Relaxed crystal structures

SnReF6 (Fm-3m), relaxed in r2SCAN:
{"group": "Fm-3m", "cell": {"a": 8.679}, "sites": [["Sn", "4a", 0, 0, 0], ["Re", "4b", 0.5, 0.5, 0.5], ["F", "24e", 0.2739, 0, 0]]}

ReF4 (Fdd2), relaxed in r2SCAN:
{"group": "Fdd2", "cell": {"a": 10.005, "b": 9.605, "c": 5.621}, "sites": [["Re", "8a", 0, 0, 0], ["F", "16b", 0.1544, 0.1307, -0.0026], ["F", "16b", 0.0853, -0.1149, 0.221]]}

SnReF8 (P4/mmm), relaxed in r2SCAN:
{"group": "P4/mmm", "cell": {"a": 4.021, "c": 7.832}, "sites": [["Re", "1a", 0, 0, 0], ["Sn", "1d", 0.5, 0.5, 0.5], ["F", "2f", 0, 0.5, 0], ["F", "2e", 0, 0.5, 0.5], ["F", "2g", 0, 0, 0.243], ["F", "2h", 0.5, 0.5, 0.2584]]}

GeReF8 (P4/mmm), relaxed in r2SCAN:
{"group": "P4/mmm", "cell": {"a": 3.898, "c": 8.027}, "sites": [["Re", "1a", 0, 0, 0], ["Ge", "1d", 0.5, 0.5, 0.5], ["F", "2f", 0, 0.5, 0], ["F", "2e", 0, 0.5, 0.5], ["F", "2g", 0, 0, 0.2364], ["F", "2h", 0.5, 0.5, 0.2887]]}

GeReF8 (C2221), relaxed in r2SCAN:
{"group": "C222_1", "cell": {"a": 5.626, "b": 21.17, "c": 5.237}, "sites": [["Re", "4a", 0.2503, 0, 0], ["Ge", "4b", 0, 0.1892, 0.25], ["F", "4b", 0, 0.0253, 0.25], ["F", "4b", 0, 0.5258, 0.25], ["F", "8c", 0.2469, 0.082, -0.1449], ["F", "8c", 0.2155, 0.142, 0.3693], ["F", "8c", 0.1171, 0.2345, 0.0156]]}

ReF4 (C2/m), relaxed in r2SCAN:
{"group": "C2/m", "cell": {"a": 14.109, "b": 3.983, "c": 9.108, "beta": 119.81}, "sites": [["Re", "2a", 0, 0, 0], ["Re", "4i", -0.1481, 0, 0.283], ["F", "2b", 0, 0.5, 0], ["F", "2c", 0, 0, 0.5], ["F", "4i", -0.0665, 0, 0.1472], ["F", "4i", 0.1381, 0, 0.2022], ["F", "4i", -0.2081, 0, 0.4227], ["F", "4i", -0.2794, 0, 0.0767], ["F", "4i", 0.3619, 0, 0.2878]]}

SnRuF8 (P4/mmm), relaxed in r2SCAN:
{"group": "P4/mmm", "cell": {"a": 4.045, "c": 7.978}, "sites": [["Ru", "1a", 0, 0, 0], ["Sn", "1d", 0.5, 0.5, 0.5], ["F", "2f", 0, 0.5, 0], ["F", "2e", 0, 0.5, 0.5], ["F", "2g", 0, 0, 0.2305], ["F", "2h", 0.5, 0.5, 0.2641]]}
